Relaxed structures: P42/nmc Zn3P2(001) on I4/mmm La2O2Te(102)

2 cells of Zn3P2(001) on 2 of La2O2Te(102), with [100] along [010]; the film is strained by +2.9% and −3.4% in the plane and +0.4% along its normal. The learned potential PET-MAD placed the film on the substrate, for up to three pairs of terminations. DFT then relaxed up to 6 Å on each side of the interface, with the rest of the substrate held and the rest of the film rigid, and the same atoms of each slab alone.

The interface (44 La, 44 O, 64 P, 22 Te and 96 Zn atoms), relaxed in r2SCAN+rVV10:
270
Lattice="8.226 0 0 0 15.4434 0 0 0 57.6" pbc="T T F"
La 2.054 13.472 6.745
La 6.167 13.472 6.745
O 4.111 14.414 7.127
O 8.224 14.414 7.127
Te 0 10.816 7.196
Te 4.113 10.816 7.196
O 0.002 6.955 7.323
O 4.115 6.955 7.323
La 2.054 7.932 7.844
La 6.168 7.932 7.844
La -0.001 4.862 8.423
La 4.112 4.862 8.423
Te 2.05 2.111 8.925
Te 6.163 2.111 8.925
O 2.056 5.897 8.982
O 6.169 5.897 8.982
O 2.056 13.667 8.96
O 6.169 13.667 8.96
La 4.112 14.738 9.502
La 8.225 14.738 9.502
La 2.055 11.543 10.082
La 6.168 11.543 10.082
O 0.001 4.895 10.723
O 4.114 4.895 10.723
Te 4.112 8.727 10.668
Te 8.225 8.727 10.668
O -0.001 12.62 10.683
O 4.112 12.62 10.683
La 2.055 5.892 11.384
La 6.168 5.892 11.384
La 4.111 2.753 11.785
La 8.224 2.753 11.785
O 2.057 3.807 12.421
O 6.17 3.807 12.421
O 2.057 11.529 12.421
O 6.17 11.529 12.421
Te 2.057 15.39 12.421
Te 6.17 15.39 12.421
La 0 12.54 13.058
La 4.113 12.54 13.058
La 2.057 9.422 13.525
La 6.17 9.422 13.525
O 0 2.712 14.162
O 4.113 2.712 14.162
Te 0 6.572 14.162
Te 4.113 6.572 14.162
O 0 10.433 14.162
O 4.113 10.433 14.162
La 2.057 3.723 14.798
La 6.17 3.723 14.798
La 0 0.605 15.265
La 4.113 0.605 15.265
O 2.057 1.616 15.902
O 6.17 1.616 15.902
O 2.057 9.338 15.902
O 6.17 9.338 15.902
Te 2.057 13.199 15.902
Te 6.17 13.199 15.902
La 0 10.35 16.539
La 4.113 10.35 16.539
La 2.057 7.231 17.006
La 6.17 7.231 17.006
O 0 0.521 17.643
O 4.113 0.521 17.643
Te 0 4.382 17.643
Te 4.113 4.382 17.643
O 0 8.242 17.643
O 4.113 8.242 17.643
La 2.057 1.532 18.279
La 6.17 1.532 18.279
La 0 13.857 18.746
La 4.113 13.857 18.746
O 2.057 7.147 19.383
O 6.17 7.147 19.383
Te 2.057 11.008 19.383
Te 6.17 11.008 19.383
O 2.057 14.869 19.383
O 6.17 14.869 19.383
La 0.017 8.178 20.018
La 4.1 8.19 20.021
La 2.066 5.059 20.494
La 6.168 5.053 20.477
Te 0.021 2.241 21.134
Te 4.125 2.278 21.128
O 4.128 6.078 21.132
O 8.218 6.066 21.147
O 0.01 13.768 21.104
O 4.106 13.771 21.102
La 2.046 14.82 21.72
La 6.169 14.767 21.752
La 0.049 11.644 22.292
La 4.098 11.657 22.299
O 6.192 12.648 22.784
O 2.061 12.745 22.85
O 2.083 5.04 22.897
O 6.162 5.035 22.904
Te 2.047 8.772 22.851
Te 6.143 8.823 23.113
La 8.224 6.041 23.482
La 4.122 6.087 23.474
La 6.269 2.921 23.956
La 2.052 2.969 23.997
Te 3.945 0.115 24.4
O 0.045 3.917 24.454
Te 8.169 0.081 24.588
O 0.116 11.843 24.612
O 4.063 11.904 24.593
O 4.074 4.029 24.693
La 6.239 12.594 25.142
La 2.089 12.78 25.139
Zn 5.732 8.512 25.732
Zn 5.852 0.451 26.169
Zn 5.014 4.441 26.384
P 5.72 6.521 26.9
P 5.998 2.529 27.077
P 5.867 10.309 27.115
P 5.805 14.182 27.641
Zn 4.822 12.183 27.944
Zn 4.326 2.545 28.703
Zn 7.278 6.415 28.735
Zn 7.554 2.603 28.757
Zn 4.319 6.452 28.815
Zn 4.282 9.952 28.81
Zn 7.486 10.249 28.768
Zn 7.48 14.169 29.222
Zn 4.242 14.287 29.385
P 3.791 4.475 29.876
P 7.974 4.539 29.902
P 7.905 8.322 29.911
P 8.054 12.112 29.984
P 7.99 0.759 30.051
P 3.708 0.856 30.119
P 3.712 8.254 30.107
P 3.803 12.094 30.074
Zn 5.873 4.72 31.084
Zn 1.776 4.834 31.087
Zn 5.875 0.563 31.223
Zn 1.626 8.046 31.175
Zn 5.882 8.117 31.171
Zn 5.971 12.335 31.23
Zn 1.712 0.501 31.314
Zn 1.743 12.396 31.292
Zn 7.935 2.689 31.743
Zn 7.959 10.233 31.718
Zn 3.77 2.693 31.803
Zn 3.798 10.146 31.785
P 5.878 14.153 32.746
P 5.865 2.606 32.813
P 5.878 6.399 32.775
P 5.889 10.284 32.798
P 1.728 2.623 32.905
P 1.765 6.43 32.861
P 1.756 10.275 32.883
P 1.765 14.152 32.861
Zn 3.849 6.428 33.94
Zn 7.905 6.43 33.938
Zn 3.849 14.15 33.94
Zn 7.905 14.151 33.938
Zn 5.872 0.847 34.367
Zn 5.881 4.295 34.373
Zn 5.872 8.569 34.367
Zn 5.881 12.017 34.373
Zn 1.76 0.825 34.464
Zn 1.767 4.319 34.465
Zn 1.76 8.547 34.464
Zn 1.767 12.041 34.465
P 3.856 0.589 35.649
P 7.891 0.589 35.648
P 3.856 8.311 35.649
P 7.891 8.311 35.648
P 3.861 4.552 35.654
P 7.9 4.552 35.654
P 3.861 12.274 35.654
P 7.9 12.274 35.654
Zn 0.023 2.569 36.857
Zn 3.508 2.57 36.859
Zn 0.023 10.29 36.857
Zn 3.508 10.292 36.859
Zn 0.004 6.435 37.023
Zn 3.527 6.432 37.025
Zn 0.004 14.157 37.023
Zn 3.527 14.154 37.025
Zn 5.875 0.603 37.266
Zn 5.882 4.541 37.271
Zn 5.875 8.324 37.266
Zn 5.882 12.263 37.271
P 1.764 2.571 38.43
P 5.878 2.57 38.426
P 1.764 10.293 38.43
P 5.878 10.292 38.426
P 1.764 6.435 38.564
P 5.878 6.434 38.561
P 1.764 14.156 38.564
P 5.878 14.155 38.561
Zn 1.768 0.681 39.725
Zn 1.764 4.464 39.72
Zn 1.768 8.403 39.725
Zn 1.764 12.186 39.72
Zn 4.115 2.57 39.965
Zn 7.641 2.568 39.965
Zn 4.115 10.292 39.965
Zn 7.641 10.29 39.965
Zn 4.135 6.432 40.132
Zn 7.623 6.433 40.13
Zn 4.135 14.154 40.132
Zn 7.623 14.155 40.13
P 3.784 0.692 41.34
P 7.973 0.691 41.342
P 3.781 4.449 41.338
P 7.972 4.449 41.338
P 3.784 8.414 41.34
P 7.973 8.413 41.342
P 3.781 12.17 41.338
P 7.972 12.171 41.338
Zn 5.878 0.46 42.53
Zn 5.876 4.685 42.522
Zn 5.878 8.182 42.53
Zn 5.876 12.407 42.522
Zn 1.766 0.434 42.623
Zn 1.762 4.711 42.616
Zn 1.766 8.156 42.623
Zn 1.762 12.433 42.616
Zn 3.793 2.575 43.052
Zn 7.963 2.574 43.051
Zn 3.793 10.296 43.052
Zn 7.963 10.296 43.051
P 5.879 2.574 44.13
P 5.877 6.43 44.106
P 5.879 10.295 44.13
P 5.877 14.152 44.106
P 1.766 2.572 44.229
P 1.765 6.43 44.206
P 1.766 10.294 44.229
P 1.765 14.152 44.206
Zn 3.847 6.389 45.234
Zn 7.908 6.386 45.235
Zn 3.847 14.111 45.234
Zn 7.908 14.107 45.235
Zn 5.887 0.846 45.741
Zn 5.887 8.568 45.741
Zn 1.766 0.786 45.781
Zn 1.767 4.334 45.812
Zn 5.881 4.253 45.816
Zn 1.766 8.508 45.781
Zn 5.881 11.975 45.816
Zn 1.767 12.055 45.812
P 3.878 0.564 46.946
P 3.878 8.285 46.946
P 7.891 0.555 46.955
P 3.856 4.561 47.032
P 7.907 4.586 47.027
P 7.891 8.276 46.955
P 3.856 12.283 47.032
P 7.907 12.308 47.027
Zn 0.119 2.549 47.902
Zn 3.387 2.531 47.928
Zn 0.119 10.27 47.902
Zn 3.387 10.253 47.928
Zn 0.163 6.469 48.246
Zn 3.418 6.463 48.224
Zn 0.163 14.191 48.246
Zn 3.418 14.185 48.224
P 1.736 2.483 49.609
P 1.736 10.205 49.609
P 1.812 6.537 49.924
P 1.812 14.258 49.924
Zn 1.7 4.466 50.375
Zn 1.7 12.188 50.375
Zn 1.617 0.738 50.895
Zn 1.617 8.46 50.895

The strained slab of P42/nmc Zn3P2(001) alone (64 P and 96 Zn atoms), relaxed in r2SCAN+rVV10:
160
Lattice="8.226 0 0 0 15.4434 0 0 0 38.4" pbc="T T F"
P 5.853 2.711 7.191
P 5.856 10.436 7.192
Zn 5.365 8.33 7.348
Zn 5.354 0.607 7.357
P 6.017 6.274 7.521
P 6.012 13.996 7.522
Zn 4.696 4.505 7.935
Zn 4.693 12.226 7.939
Zn 7.384 2.601 8.976
Zn 7.387 10.323 8.977
Zn 4.348 2.404 9.145
Zn 4.352 10.122 9.143
Zn 7.44 6.435 9.375
Zn 4.534 6.532 9.443
Zn 7.437 14.156 9.374
Zn 4.533 14.253 9.448
P 7.933 0.751 10.266
P 8.022 4.415 10.264
P 3.822 4.454 10.295
P 7.936 8.472 10.267
P 8.021 12.137 10.265
P 3.822 12.173 10.297
P 3.729 0.668 10.435
P 3.733 8.389 10.435
Zn 1.653 0.43 11.546
Zn 5.913 0.506 11.544
Zn 5.962 4.657 11.488
Zn 1.775 4.761 11.483
Zn 1.657 8.152 11.546
Zn 5.915 8.227 11.543
Zn 5.962 12.378 11.489
Zn 1.775 12.484 11.483
Zn 8.013 2.618 12.027
Zn 8.013 10.34 12.028
Zn 3.848 2.542 12.119
Zn 3.847 10.265 12.117
P 5.942 2.591 13.121
P 5.892 6.419 13.073
P 5.941 10.312 13.121
P 5.891 14.141 13.073
P 1.802 2.587 13.207
P 1.779 6.434 13.168
P 1.802 10.309 13.207
P 1.779 14.155 13.168
Zn 3.862 6.432 14.246
Zn 7.919 6.433 14.245
Zn 3.862 14.154 14.246
Zn 7.919 14.155 14.245
Zn 5.885 0.851 14.673
Zn 5.895 4.299 14.68
Zn 5.885 8.572 14.673
Zn 5.895 12.021 14.68
Zn 1.774 0.829 14.771
Zn 1.781 4.323 14.771
Zn 1.774 8.551 14.771
Zn 1.781 12.044 14.771
P 3.869 0.592 15.956
P 7.904 0.593 15.954
P 3.875 4.555 15.961
P 7.914 4.556 15.961
P 3.869 8.314 15.956
P 7.904 8.315 15.954
P 3.875 12.277 15.961
P 7.914 12.278 15.961
Zn 0.036 2.572 17.164
Zn 3.522 2.573 17.165
Zn 0.036 10.294 17.164
Zn 3.522 10.295 17.165
Zn 0.018 6.439 17.329
Zn 3.541 6.436 17.331
Zn 0.018 14.16 17.329
Zn 3.541 14.157 17.331
Zn 5.888 0.606 17.572
Zn 5.895 4.545 17.577
Zn 5.888 8.328 17.572
Zn 5.895 12.266 17.577
P 1.778 2.574 18.736
P 5.891 2.574 18.733
P 1.778 10.296 18.736
P 5.891 10.296 18.733
P 1.778 6.438 18.871
P 5.892 6.437 18.867
P 1.778 14.16 18.871
P 5.892 14.159 18.867
Zn 1.782 0.685 20.032
Zn 1.778 4.468 20.026
Zn 1.782 8.406 20.032
Zn 1.778 12.189 20.026
Zn 4.128 2.573 20.272
Zn 7.654 2.572 20.272
Zn 4.128 10.295 20.272
Zn 7.654 10.293 20.272
Zn 4.149 6.436 20.438
Zn 7.637 6.437 20.437
Zn 4.149 14.157 20.438
Zn 7.637 14.158 20.437
P 3.797 0.696 21.647
P 7.986 0.695 21.649
P 3.795 4.452 21.645
P 7.986 4.452 21.644
P 3.797 8.417 21.647
P 7.986 8.416 21.649
P 3.795 12.174 21.645
P 7.986 12.174 21.644
Zn 5.892 0.464 22.837
Zn 5.89 4.689 22.828
Zn 5.892 8.186 22.837
Zn 5.89 12.411 22.828
Zn 1.78 0.438 22.93
Zn 1.776 4.714 22.923
Zn 1.78 8.159 22.93
Zn 1.776 12.436 22.923
Zn 3.807 2.578 23.358
Zn 7.976 2.577 23.358
Zn 3.807 10.3 23.358
Zn 7.976 10.299 23.358
P 5.892 2.577 24.437
P 5.891 6.433 24.413
P 5.892 10.299 24.437
P 5.891 14.155 24.413
P 1.779 2.575 24.536
P 1.779 6.434 24.513
P 1.779 10.297 24.536
P 1.779 14.155 24.513
Zn 3.86 6.393 25.541
Zn 7.922 6.389 25.541
Zn 3.86 14.115 25.541
Zn 7.922 14.111 25.541
Zn 5.901 0.849 26.047
Zn 5.901 8.571 26.047
Zn 1.78 0.79 26.087
Zn 1.781 4.337 26.118
Zn 5.895 4.257 26.122
Zn 1.78 8.511 26.087
Zn 5.895 11.979 26.122
Zn 1.781 12.059 26.118
P 3.892 0.567 27.253
P 7.905 0.558 27.261
P 3.869 4.565 27.338
P 7.921 4.59 27.333
P 3.892 8.289 27.253
P 7.905 8.28 27.261
P 3.869 12.287 27.338
P 7.921 12.312 27.333
Zn 3.401 2.535 28.235
Zn 0.133 2.552 28.209
Zn 0.133 10.274 28.209
Zn 3.401 10.256 28.235
Zn 3.432 6.467 28.531
Zn 3.432 14.188 28.531
Zn 0.177 6.472 28.553
Zn 0.177 14.194 28.553
P 1.75 2.487 29.915
P 1.75 10.208 29.915
P 1.826 6.54 30.23
P 1.826 14.262 30.23
Zn 1.714 4.47 30.682
Zn 1.714 12.192 30.682
Zn 1.631 0.742 31.202
Zn 1.631 8.463 31.202

The interface (44 La, 44 O, 64 P, 22 Te and 96 Zn atoms), relaxed in r2SCAN+rVV10:
270
Lattice="8.226 0 0 0 15.4434 0 0 0 57.6" pbc="T T F"
La 2.054 13.472 7.2
La 6.167 13.472 7.2
O 4.111 14.414 7.582
O 8.224 14.414 7.582
Te 0 10.816 7.651
Te 4.113 10.816 7.651
O 0.002 6.955 7.778
O 4.115 6.955 7.778
La 2.054 7.932 8.3
La 6.168 7.932 8.3
La -0.001 4.862 8.878
La 4.112 4.862 8.878
Te 2.05 2.111 9.381
Te 6.163 2.111 9.381
O 2.056 5.897 9.438
O 6.169 5.897 9.438
O 2.056 13.667 9.416
O 6.169 13.667 9.416
La 4.112 14.738 9.957
La 8.225 14.738 9.957
La 2.055 11.543 10.537
La 6.168 11.543 10.537
Te 4.112 8.727 11.124
Te 8.225 8.727 11.124
O -0.001 12.62 11.138
O 4.112 12.62 11.138
O 0.001 4.895 11.178
O 4.114 4.895 11.178
La 2.055 5.892 11.839
La 6.168 5.892 11.839
La 4.111 2.753 12.24
La 8.224 2.753 12.24
O 2.057 3.807 12.876
O 6.17 3.807 12.876
O 2.057 11.529 12.876
O 6.17 11.529 12.876
Te 2.057 15.39 12.876
Te 6.17 15.39 12.876
La 0 12.54 13.513
La 4.113 12.54 13.513
La 2.057 9.422 13.98
La 6.17 9.422 13.98
O 0 2.712 14.617
O 4.113 2.712 14.617
Te 0 6.572 14.617
Te 4.113 6.572 14.617
O 0 10.433 14.617
O 4.113 10.433 14.617
La 2.057 3.723 15.254
La 6.17 3.723 15.254
La 0 0.605 15.721
La 4.113 0.605 15.721
O 2.057 1.616 16.357
O 6.17 1.616 16.357
O 2.057 9.338 16.357
O 6.17 9.338 16.357
Te 2.057 13.199 16.357
Te 6.17 13.199 16.357
La 0 10.35 16.994
La 4.113 10.35 16.994
La 2.057 7.231 17.461
La 6.17 7.231 17.461
O 0 0.521 18.098
O 4.113 0.521 18.098
Te 0 4.382 18.098
Te 4.113 4.382 18.098
O 0 8.242 18.098
O 4.113 8.242 18.098
La 2.057 1.532 18.735
La 6.17 1.532 18.735
La 0 13.857 19.202
La 4.113 13.857 19.202
O 2.057 7.147 19.838
O 6.17 7.147 19.838
Te 2.057 11.008 19.838
Te 6.17 11.008 19.838
O 2.057 14.869 19.838
O 6.17 14.869 19.838
La 4.101 8.199 20.487
La 8.225 8.213 20.479
La 6.169 5.092 20.949
La 2.013 5.079 20.961
Te 8.179 2.331 21.494
O 4.081 6.043 21.603
O 8.216 6.096 21.597
O 0.02 13.747 21.559
O 4.136 13.771 21.602
Te 4.057 2.103 21.884
La 2.055 14.721 22.196
La 6.2 14.728 22.189
La 0.049 11.6 22.725
La 4.178 11.605 22.819
Te 2.075 8.812 23.286
Te 6.162 8.796 23.333
O 1.995 5.077 23.42
O 6.14 5.111 23.367
O 2.145 12.697 23.373
O 6.199 12.709 23.386
La 4.067 6.128 23.917
La 8.201 6.236 23.942
La 6.106 3.07 24.423
Te 8.166 0.314 24.649
La 2.022 3.08 24.573
O 0.067 11.713 24.931
O 4.088 3.963 25.008
O 8.085 4.103 25.105
O 4.24 11.65 25.136
La 2.117 12.311 25.739
La 6.324 12.382 25.747
Te 4.452 14.941 26.915
Zn 0.275 4.492 26.982
Zn 0.6 0.627 27.145
P 0.942 6.611 27.247
P 0.421 13.928 27.659
P 1.204 2.652 27.817
P 0.62 10.678 27.874
Zn 0.088 8.553 27.976
Zn 6.512 14.477 28.703
Zn 2.61 14.395 28.819
Zn 7.593 6.375 29.146
Zn 2.405 6.495 29.092
Zn 7.695 2.605 29.444
Zn 2.305 10.358 29.485
Zn 7.196 10.502 29.629
Zn 0.511 12.633 29.56
Zn 2.522 2.681 29.693
P 6.394 12.559 30.199
P 2.874 12.444 30.319
P 6.824 0.684 30.364
P 7.014 8.336 30.392
P 2.885 8.351 30.389
P 2.738 0.58 30.494
P 7.078 4.597 30.454
P 2.996 4.737 30.464
Zn 4.832 1.134 31.436
Zn 4.915 8.59 31.54
Zn 0.658 0.908 31.638
Zn 5.02 4.416 31.624
Zn 0.922 4.404 31.703
Zn 0.851 8.617 31.657
Zn 4.741 12.162 31.802
Zn 1.243 12.223 32.025
Zn 6.976 14.23 31.999
Zn 2.87 6.527 32.21
Zn 7.011 6.487 32.215
Zn 2.918 14.489 32.316
P 4.907 2.654 33.223
P 4.912 10.293 33.191
P 0.8 2.63 33.311
P 0.821 6.51 33.341
P 4.939 6.513 33.276
P 0.8 10.352 33.311
P 0.772 14.215 33.298
P 4.998 14.219 33.292
Zn 2.884 2.628 34.389
Zn 6.94 2.629 34.388
Zn 2.884 10.35 34.389
Zn 6.94 10.351 34.388
Zn 4.916 0.495 34.823
Zn 4.907 4.768 34.817
Zn 4.916 8.217 34.823
Zn 4.907 12.49 34.817
Zn 0.802 0.519 34.914
Zn 0.795 4.747 34.914
Zn 0.802 8.241 34.914
Zn 0.795 12.468 34.914
P 2.896 0.751 36.104
P 6.935 0.752 36.104
P 2.89 4.51 36.099
P 6.926 4.511 36.098
P 2.896 8.473 36.104
P 6.935 8.474 36.104
P 2.89 12.232 36.099
P 6.926 12.232 36.098
Zn 2.543 6.491 37.309
Zn 7.284 6.49 37.307
Zn 2.543 14.213 37.309
Zn 7.284 14.212 37.307
Zn 2.562 2.632 37.475
Zn 7.265 2.635 37.472
Zn 2.562 10.354 37.475
Zn 7.265 10.356 37.472
Zn 4.917 0.741 37.721
Zn 4.909 4.524 37.715
Zn 4.917 8.462 37.721
Zn 4.909 12.246 37.715
P 0.799 6.492 38.88
P 4.912 6.492 38.876
P 0.799 14.214 38.88
P 4.912 14.213 38.876
P 0.799 2.634 39.014
P 4.913 2.633 39.011
P 0.799 10.356 39.014
P 4.913 10.355 39.011
Zn 0.799 0.664 40.17
Zn 0.803 4.603 40.175
Zn 0.799 8.385 40.17
Zn 0.803 12.324 40.175
Zn 3.149 6.491 40.415
Zn 6.675 6.49 40.415
Zn 3.149 14.213 40.415
Zn 6.675 14.211 40.415
Zn 3.17 2.632 40.581
Zn 6.658 2.633 40.58
Zn 3.17 10.353 40.581
Zn 6.658 10.354 40.58
P 2.816 0.648 41.788
P 7.007 0.648 41.787
P 2.818 4.614 41.79
P 7.008 4.613 41.792
P 2.816 8.37 41.788
P 7.007 8.37 41.787
P 2.818 12.335 41.79
P 7.008 12.334 41.792
Zn 4.911 0.885 42.971
Zn 4.913 4.382 42.98
Zn 4.911 8.607 42.971
Zn 4.913 12.104 42.98
Zn 0.797 0.911 43.066
Zn 0.801 4.355 43.073
Zn 0.797 8.632 43.066
Zn 0.801 12.077 43.073
Zn 2.828 6.496 43.502
Zn 6.998 6.495 43.501
Zn 2.828 14.218 43.502
Zn 6.998 14.217 43.501
P 4.912 2.63 44.556
P 4.913 6.495 44.58
P 4.912 10.351 44.556
P 4.913 14.217 44.58
P 0.8 2.63 44.656
P 0.8 6.493 44.679
P 0.8 10.352 44.656
P 0.8 14.215 44.679
Zn 2.886 2.623 45.708
Zn 6.94 2.629 45.711
Zn 2.886 10.345 45.708
Zn 6.94 10.351 45.711
Zn 4.926 0.519 46.174
Zn 4.903 4.745 46.172
Zn 4.926 8.241 46.174
Zn 4.903 12.467 46.172
Zn 0.802 0.495 46.257
Zn 0.782 4.766 46.252
Zn 0.802 8.216 46.257
Zn 0.782 12.488 46.252
P 2.847 0.753 47.437
P 6.996 0.755 47.441
P 2.823 4.51 47.429
P 6.973 4.51 47.437
P 2.847 8.475 47.437
P 6.996 8.476 47.441
P 2.823 12.231 47.429
P 6.973 12.232 47.437
Zn 3.308 6.484 48.525
Zn 6.506 6.499 48.527
Zn 3.308 14.205 48.525
Zn 6.506 14.22 48.527
Zn 3.232 2.644 48.744
Zn 6.575 2.628 48.749
Zn 6.575 10.35 48.749
Zn 3.232 10.366 48.744
Zn 4.867 0.732 49.29
Zn 4.906 4.535 49.305
Zn 4.867 8.454 49.29
Zn 4.906 12.256 49.305
P 4.916 6.498 50.369
P 4.916 14.22 50.369
P 4.91 2.631 50.51
P 4.91 10.352 50.51

The strained slab of P42/nmc Zn3P2(001) alone (64 P and 96 Zn atoms), relaxed in r2SCAN+rVV10:
160
Lattice="8.226 0 0 0 15.4434 0 0 0 38.4" pbc="T T F"
Zn 0.469 0.645 7.533
Zn 0.467 4.675 7.53
P 0.844 6.792 7.62
P 0.842 13.971 7.618
P 0.736 10.382 8.054
P 0.896 2.661 8.153
Zn 7.848 8.508 8.498
Zn 7.85 12.256 8.502
Zn 7.583 6.301 9.533
Zn 2.308 6.562 9.455
Zn 2.307 14.198 9.454
Zn 7.58 14.464 9.532
Zn 2.237 10.381 9.844
Zn 2.41 2.66 9.928
Zn 7.572 2.659 9.896
Zn 7.624 10.38 10.223
P 2.855 0.597 10.754
P 2.862 4.721 10.754
P 6.945 8.285 10.831
P 2.862 8.377 10.772
P 2.866 12.385 10.771
P 6.951 12.477 10.835
P 6.944 0.703 10.876
P 6.953 4.616 10.879
Zn 4.865 8.638 11.944
Zn 4.87 12.121 11.942
Zn 4.851 0.913 11.958
Zn 4.859 4.403 11.956
Zn 0.839 0.905 12.055
Zn 0.849 4.413 12.059
Zn 0.858 8.578 12.091
Zn 0.864 12.183 12.095
Zn 2.868 6.524 12.532
Zn 2.867 14.238 12.532
Zn 7.004 6.44 12.612
Zn 7.003 14.322 12.611
P 4.912 2.659 13.548
P 4.928 10.38 13.537
P 4.924 6.528 13.634
P 4.923 14.238 13.634
P 0.808 2.657 13.663
P 0.835 6.525 13.699
P 0.808 10.379 13.663
P 0.834 14.238 13.699
Zn 2.892 2.655 14.741
Zn 6.949 2.656 14.74
Zn 2.892 10.377 14.741
Zn 6.949 10.378 14.74
Zn 4.924 0.522 15.175
Zn 4.915 4.795 15.168
Zn 4.924 8.244 15.175
Zn 4.915 12.517 15.168
Zn 0.81 0.546 15.267
Zn 0.803 4.774 15.266
Zn 0.81 8.268 15.267
Zn 0.803 12.495 15.266
P 6.934 4.538 16.45
P 6.934 12.259 16.45
P 2.905 0.779 16.456
P 6.943 0.779 16.456
P 2.899 4.537 16.451
P 2.905 8.5 16.456
P 6.943 8.501 16.456
P 2.899 12.259 16.451
Zn 2.551 6.519 17.661
Zn 7.292 6.517 17.659
Zn 2.551 14.24 17.661
Zn 7.292 14.239 17.659
Zn 2.57 2.659 17.827
Zn 7.273 2.662 17.824
Zn 2.57 10.381 17.827
Zn 7.273 10.383 17.824
Zn 4.925 0.768 18.073
Zn 4.918 4.551 18.067
Zn 4.925 8.489 18.073
Zn 4.918 12.273 18.067
P 0.807 6.519 19.232
P 4.921 6.519 19.228
P 0.807 14.241 19.232
P 4.921 14.241 19.228
P 0.807 2.661 19.366
P 4.921 2.66 19.363
P 0.807 10.383 19.366
P 4.921 10.382 19.363
Zn 0.807 0.691 20.522
Zn 0.811 4.63 20.527
Zn 0.807 8.412 20.522
Zn 0.811 12.351 20.527
Zn 3.158 6.518 20.767
Zn 6.684 6.517 20.767
Zn 3.158 14.24 20.767
Zn 6.684 14.239 20.767
Zn 3.178 2.659 20.933
Zn 6.666 2.66 20.932
Zn 3.178 10.38 20.933
Zn 6.666 10.382 20.932
P 2.824 0.675 22.14
P 7.015 0.676 22.14
P 2.827 4.641 22.142
P 7.016 4.64 22.144
P 2.824 8.397 22.14
P 7.015 8.397 22.14
P 2.827 12.362 22.142
P 7.016 12.361 22.144
Zn 4.919 0.912 23.323
Zn 4.921 4.409 23.332
Zn 4.919 8.634 23.323
Zn 4.921 12.131 23.332
Zn 0.805 0.938 23.418
Zn 0.809 4.383 23.425
Zn 0.805 8.659 23.418
Zn 0.809 12.104 23.425
Zn 2.836 6.523 23.854
Zn 7.006 6.522 23.853
Zn 2.836 14.245 23.854
Zn 7.006 14.244 23.853
P 4.92 2.657 24.908
P 4.922 6.522 24.932
P 4.92 10.378 24.908
P 4.922 14.244 24.932
P 0.808 2.657 25.008
P 0.809 6.52 25.031
P 0.808 10.379 25.008
P 0.809 14.242 25.031
Zn 2.894 2.65 26.06
Zn 6.948 2.656 26.062
Zn 2.894 10.372 26.06
Zn 6.948 10.378 26.062
Zn 4.934 0.546 26.526
Zn 4.912 4.772 26.524
Zn 4.934 8.268 26.526
Zn 4.912 12.494 26.524
Zn 0.81 0.522 26.61
Zn 0.791 4.793 26.604
Zn 0.81 8.243 26.61
Zn 0.791 12.515 26.604
P 2.855 0.78 27.789
P 7.005 0.782 27.793
P 2.832 4.537 27.781
P 6.981 4.537 27.789
P 2.855 8.502 27.789
P 7.005 8.503 27.793
P 2.832 12.258 27.781
P 6.981 12.259 27.789
Zn 3.316 6.511 28.877
Zn 6.514 6.526 28.879
Zn 3.316 14.232 28.877
Zn 6.514 14.247 28.879
Zn 3.24 2.671 29.096
Zn 6.583 2.655 29.101
Zn 3.24 10.393 29.096
Zn 6.583 10.377 29.101
Zn 4.875 0.759 29.642
Zn 4.875 8.481 29.642
Zn 4.914 4.562 29.657
Zn 4.914 12.284 29.657
P 4.924 6.525 30.721
P 4.924 14.247 30.721
P 4.919 2.658 30.862
P 4.919 10.379 30.862
